Relaxed crystal structures

Hf2IrN2 (I4/mmm), relaxed in r2SCAN:
{"group": "I4/mmm", "cell": {"a": 3.164, "c": 12.321}, "sites": [["Hf", "4e", 0, 0, 0.3515], ["Ir", "2a", 0, 0, 0], ["N", "4e", 0, 0, 0.1712]]}

Hf2ReN2 (I4/mmm), relaxed in r2SCAN:
{"group": "I4/mmm", "cell": {"a": 3.151, "c": 12.516}, "sites": [["Hf", "4e", 0, 0, 0.3523], ["Re", "2a", 0, 0, 0], ["N", "4e", 0, 0, 0.1713]]}
